Relaxed point defects in BaS (Fm-3m)

Each is one defect in a periodic cell, named by the atoms that it adds and removes. Nearby atoms may have rearranged, and its site needn't be the most stable one. Unless it was free, the lattice is the bulk crystal's, which may come from another functional.

Ba in place of one S atom (Ba28S26, charge +1, atomic moments summing to 0.9 μB), relaxed in r2SCAN+rVV10:
54
Lattice="9.5896 0 -9.5896 0 9.5896 -9.5896 9.5896 9.5896 0" pbc="T T T"
S 9.66 9.679 -16.015
S 15.974 15.972 -16.005
Ba 11.697 11.712 -14.901
S 12.807 9.679 -12.866
S 9.665 12.802 -12.871
Ba 6.432 6.427 -12.811
S 9.623 6.416 -12.831
S 6.417 9.614 -12.829
Ba 9.553 9.553 -12.76
S 16.054 12.824 -12.777
S 12.828 16.037 -12.783
Ba 13.022 12.99 -12.339
S 9.567 3.235 -9.672
S 3.241 9.565 -9.669
S 6.394 6.393 -9.602
Ba 9.604 6.426 -9.639
S 12.798 6.382 -9.593
Ba 6.435 9.602 -9.643
S 9.62 9.613 -9.624
Ba 12.811 9.573 -9.609
S 16.004 9.605 -9.621
S 6.378 12.796 -9.587
Ba 9.571 12.806 -9.606
Ba 15.983 12.793 -9.604
S 9.613 16.002 -9.62
Ba 12.792 15.979 -9.613
S 12.776 12.783 -9.422
Ba 9.135 3.397 -6.639
Ba 3.424 9.164 -6.634
S 6.216 3.194 -6.396
S 3.195 6.241 -6.403
Ba 6.404 6.391 -6.408
S 9.574 6.447 -6.446
Ba 12.778 6.434 -6.396
S 6.46 9.566 -6.449
Ba 9.612 9.607 -6.42
S 12.805 9.55 -6.424
Ba 15.99 9.573 -6.429
Ba 6.432 12.774 -6.389
S 9.544 12.804 -6.426
Ba 9.575 15.991 -6.428
Ba 12.709 12.716 -6.327
Ba 3.213 0.017 -3.23
Ba 0.021 3.208 -3.23
S 3.218 3.216 -3.162
Ba 6.398 3.215 -3.189
Ba 3.22 6.401 -3.194
S 6.413 6.412 -3.232
Ba 9.625 6.41 -3.243
Ba 6.422 9.622 -3.242
S 9.61 9.602 -3.228
Ba 0.034 0.031 -0.042
Ba 3.181 3.183 -0.05
Ba 6.411 6.405 -0.03

Ba in place of one S atom (Ba28S26, charge -1, atomic moments summing to 0.4 μB), relaxed in r2SCAN+rVV10:
54
Lattice="9.5896 0 -9.5896 0 9.5896 -9.5896 9.5896 9.5896 0" pbc="T T T"
Ba 9.609 9.596 -19.164
Ba 15.968 15.978 -19.165
Ba 9.593 6.412 -15.983
S 9.571 9.58 -15.986
Ba 12.788 12.786 -15.984
S 16.006 15.993 -15.982
Ba 15.984 19.161 -15.984
Ba 9.584 3.197 -12.778
S 9.589 6.385 -12.785
Ba 12.788 6.411 -12.788
S 6.397 9.596 -12.786
Ba 9.609 9.595 -12.803
S 12.791 9.575 -12.763
Ba 6.397 12.787 -12.784
S 9.578 12.787 -12.775
S 15.971 12.785 -12.802
Ba 9.606 15.978 -12.803
S 12.79 15.995 -12.765
Ba 15.968 15.977 -12.804
Ba 12.788 19.161 -12.788
Ba 12.772 12.785 -12.679
Ba 6.403 3.197 -9.6
S 9.605 3.199 -9.577
Ba 3.2 6.412 -9.59
S 6.398 6.386 -9.593
Ba 9.608 6.39 -9.575
S 12.786 6.408 -9.615
S 3.198 9.578 -9.614
Ba 6.381 9.594 -9.575
S 9.592 9.598 -9.591
Ba 12.789 9.572 -9.59
S 15.988 9.598 -9.593
S 6.409 12.786 -9.603
Ba 9.59 12.786 -9.594
S 12.791 12.788 -9.591
S 9.59 15.976 -9.592
Ba 3.199 3.197 -6.394
S 6.393 3.197 -6.397
Ba 9.475 3.197 -6.378
S 3.198 6.393 -6.395
Ba 6.394 6.412 -6.394
S 9.57 6.404 -6.396
Ba 12.788 6.464 -6.396
Ba 3.2 9.519 -6.392
S 6.418 9.579 -6.393
Ba 9.593 9.571 -6.394
S 12.789 9.59 -6.394
Ba 6.511 12.786 -6.41
S 9.595 12.787 -6.392
S 3.196 3.196 -3.198
S 6.396 6.385 -3.197
Ba 6.38 9.593 -3.214
S 9.59 9.598 -3.195
Ba 3.214 3.198 -0.109
